Crystal record: Ba4N2BrI (R-3m)

This crystal was derived from Ca4N2BrI (R-3m; itself a constructed crystal) by replacing Ca by Ba.

Method
We optimised the atoms and lattice with plane-wave r2SCAN in our DFT code, keeping the symmetry. For comparison we relaxed it with the hybrid HSE06 (our DFT code), PBEsol (our DFT code) and the machine-learned potential PET-MAD-S 1.6.

Computing times, on virtual CPUs of a shared AMD EPYC server
Method | k-points | One run
r2SCAN (our DFT code) | 6×6×6 | 54 s on 1 CPU
r2SCAN (VASP) | 6×6×6 | not given
PBEsol (our DFT code) | 6×6×6 | 38 s on 1 CPU
SCAN (VASP) | 6×6×6 | not given
HSE06 (our DFT code) | 6×6×6 | 51 s on 6 CPUs
r2SCANh (our DFT code) | 4×4×4 | 69 s on 2 CPUs
PET-MAD-S 1.6 | n/a | under 1 s on 1 CPU
One run is the wall time to compute the 8-atom cell from scratch, at fixed geometry with those k-points, plus any analysis of its bands, orbitals and charges, which differs between methods. Semilocal runs correct the energies, forces and stresses of r2SCANh (our DFT code) for a coarse k-mesh, and a single run's time leaves them out.

Spin-orbit coupling is left out of the properties listed below, though the crystal holds I. The formation energy's elemental references include the Br2 molecule and the I2 molecule.

Properties
Property | r2SCAN | HSE06 | PBEsol | PET-MAD-S 1.6
Band gap (eV) | 1.33 | 1.96 | 0.95 | n/a
Formation energy (eV/atom) | −1.410 | −1.224 | −1.268 | −1.451
Volume per atom (Å³) | 30.64 | 30.47 | 29.33 | 30.54
Bulk modulus (GPa) | n/a | n/a | 42 | 39
Harmonic-mean electron mass (m_e) | 0.568 | 0.551 | 0.543 | n/a
Harmonic-mean hole mass (m_e) | 1.61 | 1.58 | 1.36 | n/a

In r2SCAN the gap is direct; the valence edge is mainly N p; the conduction edge is mainly Ba d.

Stability
At 0 K, PBEsol finds no imaginary vibration at the zone centre.

Structure
The crystal is trigonal (R-3m). Its primitive cell in fractional coordinates:
a, b, c = 4.175, 4.175, 16.416 Å; α, β, γ = 97.31°, 97.31°, 60°
N 0.2473 0.2473 0.742
N 0.7527 0.7527 0.258
Ba 0.1158 0.1158 0.3473
Ba 0.8842 0.8842 0.6527
Ba 0.3895 0.3895 0.1684
Ba 0.6105 0.6105 0.8316
Br 0.5 0.5 0.5
I 0 0 0